Relaxed surfaces of ITa8AlO25 (I-4)

Miller indices refer to the conventional cell with roughly a = 15.6 Å, c = 3.8 Å. A slab's termination, or an adsorbate's site, needn't be the most stable one. Unless it was free, the lattice is the bulk crystal's, which may come from another functional.

A (101) slab (3 Al, 3 I, 75 O and 24 Ta atoms), relaxed in r2SCAN with the first 37 atoms held:
105
Lattice="11.1965 0 0 0.3278 11.1917 0 0 0 25.9031" pbc="T T F"
O 5.639 3.809 11.011
O 11.197 10.873 11.171
O 5.212 6.728 11.435
O 3.913 9.287 11.593
O 8.866 5.12 11.753
Ta 6.023 8.349 11.765
O 7.728 7.736 11.958
O 1.143 3.555 12.089
Al 5.27 5.118 12.102
Ta 9.629 7.034 12.216
O 6.73 10.204 12.276
O 5.051 1.528 12.431
O 11.341 6.412 12.372
Ta 6.987 0.708 12.631
Ta 2.019 5.626 12.638
O 10.032 8.956 12.617
O 3.663 4.797 12.695
O 8.92 0.247 12.891
O 2.582 7.315 13.028
I 10.869 10.555 13.032
O 7.619 2.591 13.107
O 1.295 9.673 13.161
O 6.568 5.139 13.266
Ta 3.228 9.212 13.424
O 0.178 0.96 13.458
Ta 8.182 4.28 13.494
O 10.08 3.517 13.628
O 5.163 8.392 13.625
Ta 0.582 2.883 13.857
O 3.8 10.895 13.851
O 2.498 2.194 14.034
O 9.071 6.365 13.967
Ta 4.202 1.581 14.231
O 1.346 4.797 14.318
O 6.299 0.63 14.478
O 4.983 3.172 14.732
O 10.541 10.237 14.892
O 6.115 7.59 7.432
O 0.095 0.26 7.526
O 7.343 11.087 7.934
O 8.529 8.584 7.985
O 4.75 9.875 8.028
O 9.45 5.888 8.077
O 0.745 7.088 8.129
Ta 6.615 9.263 8.137
O 4.084 5.759 8.313
Al 5.718 6.249 8.448
O 1.676 4.426 8.477
Ta 10.109 7.683 8.542
O 5.751 2.189 8.777
O 8.316 3.213 8.902
Ta 2.351 6.308 8.898
Ta 7.51 1.445 8.963
O 10.883 9.404 9.118
I 11.067 0.024 9.242
O 9.302 0.637 9.304
O 7.051 5.644 9.334
O 3.083 7.999 9.39
O 2.011 10.601 9.522
Ta 8.826 4.918 9.587
Ta 3.732 9.905 9.66
O 0.529 1.734 9.761
O 6.195 8.959 9.914
Ta 1.167 3.532 10.037
O 10.613 4.251 9.975
O 4.251 0.3 10.197
O 3.088 2.847 10.238
O 9.683 7.079 10.245
Ta 4.786 2.224 10.46
O 1.987 5.585 10.626
O 7.037 1.204 10.742
O 4.745 6.108 15.246
O 3.226 8.644 15.319
O 8.243 4.289 15.451
Ta 5.485 7.788 15.55
O 7.203 7.215 15.739
O 0.47 2.939 15.85
Al 4.72 4.484 15.88
Ta 9.064 6.427 16.008
O 10.774 5.672 16.055
O 5.901 9.695 16.108
O 4.069 0.962 16.17
Ta 6.482 0.14 16.356
O 9.706 8.155 16.351
O 3.085 4.267 16.464
Ta 1.372 4.985 16.493
O 8.486 10.641 16.458
O 0.975 9.251 16.734
I 10.442 9.934 16.769
O 7.069 1.939 16.934
O 10.777 0.58 16.981
O 5.977 4.36 17.149
Ta 2.783 8.371 17.086
Ta 7.715 3.744 17.157
O 1.902 6.689 17.207
O 4.525 7.757 17.319
Ta 11.226 2.363 17.564
O 8.48 5.536 17.598
Ta 3.375 0.58 17.857
O 9.473 2.89 17.942
O 0.804 4.093 18.058
O 3.128 10.004 18.127
O 5.405 0.013 18.224
O 1.807 1.543 18.216
O 4.837 1.185 18.951

A (120) slab (3 Al, 3 I, 75 O and 24 Ta atoms), relaxed in r2SCAN with the first 39 atoms held:
105
Lattice="3.8318 0 0 0 34.8844 0 0 0 26.1934" pbc="T T F"
O 1.91 3.205 11.267
O 1.883 34.543 11.321
O 3.826 28.191 11.438
O 3.799 31.738 11.384
O 3.795 24.09 11.703
O 1.863 21.602 11.767
O 1.912 17.608 12.049
O 1.92 13.794 12.345
O 0.053 19.6 12.425
Ta 3.797 17.776 12.668
O 1.922 5.318 12.813
Ta 0.035 10.037 12.763
O 0.037 11.859 12.767
Ta 3.827 13.902 12.765
O 0.033 15.73 12.755
O 3.828 7.729 12.937
O 1.92 9.418 12.931
Ta 1.921 7.309 13.045
O 0 3.488 13.097
I 1.916 3.488 13.097
Al 0.958 20.931 13.097
Ta 1.921 34.552 13.149
O 1.92 32.444 13.262
O 3.828 34.132 13.256
O 1.922 1.659 13.38
O 0.033 26.132 13.438
Ta 3.827 27.959 13.429
O 0.037 30.002 13.426
Ta 0.035 31.824 13.431
Ta 3.797 24.085 13.525
O 0.053 22.261 13.769
O 1.92 28.067 13.849
O 1.912 24.253 14.144
O 1.863 20.259 14.427
O 3.795 17.772 14.491
O 3.799 10.124 14.809
O 3.826 13.67 14.755
O 1.91 3.772 14.927
O 1.883 7.319 14.873
O 1.891 34.159 7.157
O 3.816 24.602 7.816
O 1.9 17.408 8.005
O 1.878 13.961 8.237
O 3.831 6.966 8.727
O 1.967 8.929 8.723
O 1.927 5.08 8.788
O 1.916 1.428 8.873
Ta 1.895 34.409 8.852
O 0.005 3.257 9.128
Ta 1.883 7.052 9.152
O 3.817 29.971 9.206
O 1.893 32.159 9.236
O 3.81 33.827 9.194
Ta 1.923 3.284 9.37
O 1.909 27.946 9.446
O 3.825 21.93 9.546
Ta 3.823 24.158 9.484
O 1.905 19.702 9.632
O 1.907 23.558 9.592
I 3.825 27.84 9.641
Ta 3.807 31.767 9.604
Al 2.482 10.169 9.749
O 1.948 11.763 9.842
Ta 1.906 17.621 9.76
Ta 1.902 13.689 9.981
O 1.925 15.679 9.991
Ta 1.911 21.485 9.983
O 3.829 26.023 10.118
O 3.824 17.718 10.316
O 3.831 13.715 10.663
O 3.748 9.822 10.889
O 1.895 7.167 10.957
O 1.895 34.695 15.236
O 3.748 32.039 15.304
O 3.831 28.146 15.53
O 3.824 24.144 15.877
O 3.829 15.838 16.076
Ta 1.911 20.377 16.21
O 1.925 26.182 16.202
Ta 1.902 28.173 16.213
Ta 1.906 24.24 16.433
O 1.948 30.098 16.352
Al 2.482 31.692 16.444
Ta 3.807 10.094 16.589
I 3.825 14.021 16.553
O 1.907 18.303 16.602
O 3.825 19.931 16.647
O 1.905 22.159 16.562
O 1.909 13.915 16.747
Ta 3.823 17.703 16.709
Ta 1.923 3.693 16.823
O 3.81 8.035 16.999
O 1.893 9.702 16.957
O 3.817 11.89 16.987
Ta 1.883 34.809 17.042
O 0.005 3.72 17.065
O 1.916 5.549 17.321
Ta 1.895 7.452 17.342
O 1.927 1.896 17.406
O 3.831 0.011 17.466
O 1.967 32.932 17.471
O 1.878 27.9 17.957
O 1.9 24.453 18.188
O 3.816 17.259 18.377
O 1.891 7.703 19.037

A (101) slab (3 Al, 3 I, 75 O and 24 Ta atoms), relaxed in r2SCAN with the first 37 atoms held:
105
Lattice="11.1965 0 0 0.3278 11.1917 0 0 0 25.8002" pbc="T T F"
O 0.328 0.318 10.908
O 5.867 7.365 11.171
O 4.569 9.924 11.33
O 9.522 5.757 11.49
Ta 6.678 8.986 11.501
O 8.383 8.373 11.695
O 1.799 4.191 11.825
Al 5.926 5.755 11.838
Ta 10.285 7.671 11.952
O 7.385 10.841 12.013
O 0.8 7.049 12.109
O 5.707 2.165 12.167
Ta 7.642 1.344 12.367
O 4.319 5.434 12.432
Ta 2.674 6.263 12.374
O 10.688 9.593 12.353
O 9.576 0.884 12.628
I 0 0 12.768
O 8.274 3.228 12.843
O 3.237 7.952 12.764
O 1.951 10.31 12.897
O 7.224 5.776 13.002
O 0.834 1.597 13.195
Ta 8.838 4.917 13.23
Ta 3.883 9.849 13.16
O 10.736 4.154 13.364
O 5.819 9.029 13.361
O 4.128 0.34 13.588
Ta 1.238 3.519 13.593
O 9.727 7.002 13.703
O 3.153 2.831 13.771
Ta 4.858 2.217 13.968
O 2.001 5.433 14.055
O 6.954 1.267 14.215
O 5.639 3.809 14.468
O 11.197 10.873 14.629
O 5.212 6.728 14.892
O 6.778 8.189 7.18
O 7.656 0.52 7.639
O 9.206 9.196 7.652
O 5.433 10.484 7.728
O 10.073 6.467 7.797
O 1.388 7.694 7.833
Ta 7.278 9.876 7.86
O 4.726 6.359 8.026
O 2.318 5.052 8.209
Al 6.355 6.856 8.196
Ta 10.749 8.271 8.269
O 6.352 2.819 8.499
O 8.953 3.817 8.619
Ta 2.999 6.922 8.621
Ta 8.105 2.079 8.69
O 0.306 9.936 8.917
I 0.464 0.622 9.012
O 9.87 1.227 9.049
O 7.676 6.242 9.091
O 3.761 8.604 9.104
O 2.418 0.025 9.214
Ta 9.465 5.535 9.32
Ta 4.419 10.504 9.386
O 1.143 2.417 9.475
O 6.874 9.58 9.643
O 11.248 4.895 9.721
Ta 1.803 4.166 9.783
O 4.956 0.898 9.93
O 3.695 3.428 9.97
O 10.292 7.658 9.971
Ta 5.399 2.825 10.191
O 2.646 6.234 10.362
O 7.662 1.854 10.482
O 6.203 4.423 10.744
O 3.824 9.302 15.054
O 8.906 4.937 15.187
Ta 6.063 8.356 15.274
O 7.758 7.724 15.468
O 1.083 3.539 15.577
Al 5.314 5.123 15.588
O 0.209 6.358 15.806
Ta 9.687 7.075 15.75
O 6.636 10.279 15.815
O 4.782 1.56 15.894
O 10.223 8.879 16.038
Ta 7.144 0.741 16.083
O 8.906 0.13 16.196
O 3.699 4.855 16.218
Ta 1.994 5.59 16.231
O 1.507 9.819 16.487
I 10.997 10.557 16.534
O 7.688 2.568 16.645
O 0.168 1.129 16.723
O 6.603 5.022 16.828
Ta 3.342 9.006 16.804
Ta 8.331 4.378 16.872
O 2.535 7.283 16.932
O 5.102 8.383 17.022
Ta 0.638 2.946 17.281
O 9.114 6.164 17.327
Ta 4.027 1.194 17.566
O 10.089 3.492 17.628
O 1.394 4.673 17.78
O 3.747 10.632 17.817
O 6.07 0.602 17.927
O 2.453 2.153 17.875
O 10.696 10.352 18.244
O 5.498 1.762 18.666

A (121) slab (4 Al, 4 I, 100 O and 32 Ta atoms), relaxed in r2SCAN with the first 59 atoms held:
140
Lattice="11.1965 0 0 0.9835 12.4001 0 0 0 28.7949" pbc="T T F"
O 6.568 3.715 11.845
Ta 8.182 2.828 11.885
Ta 4.202 0.031 11.992
O 2.498 0.676 11.996
Ta 0.582 1.385 11.958
O 10.08 2.06 11.987
O 7.282 11.45 12.042
O 11.197 9.814 12.122
O 3.913 8.174 12.196
Ta 2.019 4.368 12.298
O 11.341 5.197 12.316
Ta 9.629 5.838 12.278
O 7.728 6.585 12.313
Ta 6.023 7.228 12.314
O 3.663 3.56 12.492
O 7.619 1.332 12.761
O 4.455 10.754 12.918
O 1.162 12.071 12.916
Al 5.27 4.045 12.962
O 5.212 5.781 13.115
O 8.866 4.151 13.294
O 1.143 2.557 13.443
O 5.051 0.521 13.725
O 9.903 11.561 13.67
Ta 3.883 9.277 13.831
I 11.524 10.676 13.802
Ta 7.97 12.079 13.781
O 5.819 8.434 13.885
O 1.951 9.796 13.943
O 9.727 6.398 14.167
O 2.001 4.797 14.302
O 5.639 3.123 14.396
O 7.385 10.568 14.628
O 10.688 9.275 14.677
O 3.237 7.586 14.778
Ta 8.838 4.552 15.244
O 7.224 5.439 15.204
Ta 1.238 3.109 15.317
O 10.736 3.784 15.345
O 6.954 0.774 15.4
Ta 4.858 1.755 15.351
O 3.153 2.4 15.354
O 11.852 11.538 15.481
Ta 10.285 7.562 15.637
O 4.569 9.898 15.554
Ta 2.674 6.093 15.657
O 0.8 6.922 15.674
O 8.383 8.309 15.672
Ta 6.678 8.952 15.672
O 4.319 5.284 15.851
O 8.274 3.057 16.12
O 4.128 0.079 16.277
O 0.834 1.396 16.274
Al 5.926 5.769 16.321
O 5.867 7.505 16.473
O 9.522 5.875 16.652
O 1.799 4.281 16.802
O 9.576 0.885 17.029
O 5.707 2.245 17.084
O 8.338 2.712 7.625
O 5.86 10.619 7.602
O 0.581 1.215 7.65
O 9.541 5.469 7.703
O 1.951 3.925 7.888
O 9.341 0.067 8.119
O 2.707 11.241 8.225
O 5.882 1.626 8.254
Ta 7.665 1.139 8.56
O 6.95 5.084 8.641
Ta 12.112 12.121 8.606
Ta 8.917 4.199 8.731
O 6.334 9.699 8.672
Ta 1.312 2.592 8.835
O 3.628 6.466 8.783
Ta 4.368 10.602 8.816
O 10.556 8.104 8.898
O 2.966 1.599 9.007
O 10.679 3.427 8.98
Ta 5.197 5.388 9.146
O 7.954 11.848 9.299
Al 4.607 2.02 9.396
O 3.812 8.976 9.433
O 4.554 3.779 9.589
O 11.638 10.454 9.649
O 8.093 2.074 10.098
O 0.332 0.663 10.152
O 5.198 11.317 10.33
I 10.884 8.913 10.407
Ta 7.401 10.371 10.404
Ta 3.202 7.446 10.453
O 9.171 9.754 10.541
O 5.232 6.525 10.633
O 1.46 8.165 10.618
O 9.003 4.639 10.766
O 1.388 3.02 10.93
O 4.996 1.345 10.957
O 6.556 8.835 11.119
O 2.614 5.799 11.297
O 10.182 7.521 11.484
Ta 7.741 1.423 17.074
O 2.701 11.46 17.124
Ta 4.556 10.978 17.211
I 1.046 12.315 17.152
O 6.324 9.817 17.407
O 2.707 6.65 17.589
O 10.496 8.205 17.551
O 6.309 4.866 17.767
O 3.583 9.26 17.839
O 11.409 10.677 17.829
O 8.295 12.121 18.14
O 7.867 7.361 18.451
O 7.595 2.349 18.75
Ta 5.456 3.497 18.719
O 3.787 4.236 18.687
Ta 1.925 5.023 18.728
O 11.356 5.618 18.67
Ta 9.532 6.544 18.66
Al 6.528 8.462 18.684
Ta 3.263 7.876 18.99
Ta 11.126 9.244 19.115
O 4.911 11.483 19.053
O 10.107 2.839 19.277
O 5.069 7.836 19.461
O 4.677 1.89 19.637
O 0.6 0.736 19.67
O 1.659 8.895 19.667
O 7.37 9.651 19.725
Ta 8.331 11.172 19.744
O 1.534 3.365 19.836
O 8.936 5.233 19.874
O 2.527 6.278 19.994
O 10.183 7.806 19.959
O 10.084 10.563 20.126
Ta 8.243 3.505 20.204
Ta 4.501 0.259 20.435
I 11.374 2.284 20.447
O 6.385 3.914 20.371
O 7.338 12.183 20.963
O 3.336 0.364 21.721
O 8.873 2.763 21.674

A (121) slab (4 Al, 4 I, 100 O and 32 Ta atoms), relaxed in r2SCAN with the first 59 atoms held:
140
Lattice="11.1965 0 0 0.9835 12.4001 0 0 0 28.7949" pbc="T T F"
O 6.568 3.715 11.845
Ta 8.182 2.828 11.885
Ta 4.202 0.031 11.992
O 2.498 0.676 11.996
Ta 0.582 1.385 11.958
O 10.08 2.06 11.987
O 7.282 11.45 12.042
O 11.197 9.814 12.122
O 3.913 8.174 12.196
Ta 2.019 4.368 12.298
O 11.341 5.197 12.316
Ta 9.629 5.838 12.278
O 7.728 6.585 12.313
Ta 6.023 7.228 12.314
O 3.663 3.56 12.492
O 7.619 1.332 12.761
O 4.455 10.754 12.918
O 1.162 12.071 12.916
Al 5.27 4.045 12.962
O 5.212 5.781 13.115
O 8.866 4.151 13.294
O 1.143 2.557 13.443
O 5.051 0.521 13.725
O 9.903 11.561 13.67
Ta 3.883 9.277 13.831
I 11.524 10.676 13.802
Ta 7.97 12.079 13.781
O 5.819 8.434 13.885
O 1.951 9.796 13.943
O 9.727 6.398 14.167
O 2.001 4.797 14.302
O 5.639 3.123 14.396
O 7.385 10.568 14.628
O 10.688 9.275 14.677
O 3.237 7.586 14.778
Ta 8.838 4.552 15.244
O 7.224 5.439 15.204
Ta 1.238 3.109 15.317
O 10.736 3.784 15.345
O 6.954 0.774 15.4
Ta 4.858 1.755 15.351
O 3.153 2.4 15.354
O 11.852 11.538 15.481
Ta 10.285 7.562 15.637
O 4.569 9.898 15.554
Ta 2.674 6.093 15.657
O 0.8 6.922 15.674
O 8.383 8.309 15.672
Ta 6.678 8.952 15.672
O 4.319 5.284 15.851
O 8.274 3.057 16.12
O 4.128 0.079 16.277
O 0.834 1.396 16.274
Al 5.926 5.769 16.321
O 5.867 7.505 16.473
O 9.522 5.875 16.652
O 1.799 4.281 16.802
O 9.576 0.885 17.029
O 5.707 2.245 17.084
O 0.583 1.214 7.647
O 8.327 2.713 7.619
O 5.858 10.621 7.599
O 9.538 5.483 7.724
O 1.962 3.931 7.905
O 9.343 0.075 8.119
O 2.705 11.239 8.224
O 5.877 1.619 8.255
Ta 7.665 1.138 8.561
O 6.939 5.072 8.641
Ta 12.117 12.121 8.606
Ta 8.917 4.203 8.734
O 6.332 9.701 8.668
Ta 1.315 2.597 8.837
O 3.625 6.469 8.785
Ta 4.368 10.604 8.817
O 10.553 8.108 8.898
O 2.96 1.585 9.009
O 10.661 3.388 8.974
Ta 5.191 5.384 9.147
O 7.955 11.845 9.29
Al 4.598 2.016 9.396
O 3.812 8.98 9.437
O 4.546 3.774 9.59
O 11.632 10.456 9.646
O 8.089 2.073 10.098
O 0.335 0.656 10.153
O 5.205 11.315 10.33
I 10.883 8.915 10.41
Ta 7.397 10.37 10.406
Ta 3.201 7.447 10.454
O 9.17 9.759 10.542
O 5.232 6.524 10.633
O 1.458 8.168 10.617
O 9.004 4.64 10.764
O 1.386 3.022 10.928
O 4.996 1.345 10.957
O 6.558 8.834 11.115
O 2.614 5.802 11.299
O 10.18 7.522 11.482
Ta 7.751 1.418 17.077
O 2.71 11.455 17.088
Ta 4.557 10.978 17.212
I 1.056 12.312 17.161
O 6.327 9.815 17.407
O 2.71 6.648 17.589
O 10.494 8.194 17.55
O 6.309 4.865 17.765
O 3.586 9.259 17.843
O 11.418 10.65 17.818
O 8.297 12.114 18.135
O 7.865 7.355 18.451
Ta 5.459 3.493 18.716
O 3.787 4.232 18.681
Ta 1.927 5.019 18.735
O 11.358 5.615 18.665
Ta 9.532 6.542 18.666
Al 6.531 8.46 18.686
O 7.597 2.343 18.751
Ta 3.266 7.875 18.99
Ta 11.132 9.242 19.11
O 4.905 11.485 19.055
O 10.11 2.822 19.301
O 5.072 7.832 19.462
O 4.677 1.891 19.642
O 1.663 8.889 19.67
O 7.373 9.649 19.725
Ta 8.337 11.168 19.74
O 0.619 0.74 19.75
O 1.534 3.374 19.849
O 8.941 5.227 19.878
O 2.529 6.274 19.996
O 10.182 7.802 19.959
O 10.091 10.561 20.121
Ta 8.245 3.5 20.209
Ta 4.508 0.257 20.436
O 6.386 3.914 20.367
I 0.182 2.298 20.487
O 7.347 12.184 20.957
O 3.361 0.359 21.738
O 8.86 2.77 21.69

A (100) slab (2 Al, 2 I, 50 O and 16 Ta atoms), relaxed in r2SCAN:
70
Lattice="3.8318 0 0 0 15.6008 0 0 0 33.0379" pbc="T T F"
O 0.019 14.093 6.724
Ta 0.019 14.315 8.412
O 0.024 0.599 8.795
O 1.934 13.847 8.806
O 1.949 5.482 9.392
O 1.941 2.455 9.899
Ta 0.031 1.976 10.122
O 0.014 12.883 10.164
O 0.026 3.914 10.719
Ta 1.931 13.019 10.837
Ta 1.939 4.594 10.862
O 1.914 8.436 11.062
O 1.873 14.706 11.442
O 0.063 1.06 11.64
O 1.912 5.952 12.202
O 1.894 11.986 12.296
O 1.962 3.332 12.69
I 1.908 7.792 12.687
Al 0.962 15.55 12.723
O 3.827 7.682 12.959
O 3.826 14.316 13.409
O 1.897 9.512 13.487
O 1.884 0.857 13.822
Ta 1.877 11.196 14.329
O 3.793 11.653 14.319
Ta 1.954 2.668 14.363
O 1.916 7.168 14.466
O 0.009 2.508 14.972
O 1.87 13.216 15.049
Ta 3.759 13.8 15.221
O 1.894 4.472 15.261
O 1.891 10.563 16.041
O 3.799 15.424 16.002
Ta 1.921 6.119 16.078
O 1.915 1.762 16.523
O 3.831 6.039 16.515
Ta 0.005 1.681 16.96
O 1.883 7.977 17.036
O 3.807 12.838 16.997
O 3.81 3.328 17.777
Ta 1.843 9.601 17.817
O 3.786 10.185 17.989
O 1.925 5.292 18.066
O 0 0.633 18.572
Ta 0.038 5.133 18.674
O 1.877 11.748 18.719
Ta 3.792 12.205 18.709
O 3.8 6.944 19.216
O 1.91 9.086 19.629
O 3.813 13.89 19.551
O 1.911 0.118 20.079
O 0.046 4.468 20.348
Al 2.878 7.851 20.315
I 3.824 0.009 20.351
O 3.81 11.415 20.741
O 3.828 1.848 20.836
O 1.979 6.74 21.398
O 3.789 8.695 21.596
O 3.83 14.965 21.975
Ta 0.023 3.206 22.176
Ta 0.015 10.382 22.201
O 1.942 3.886 22.319
Ta 1.947 5.824 22.916
O 1.93 10.518 22.874
O 0.025 5.346 23.138
O 0.033 2.319 23.646
O 1.94 7.201 24.243
O 0.018 9.554 24.232
Ta 1.935 9.086 24.626
O 1.935 9.308 26.314
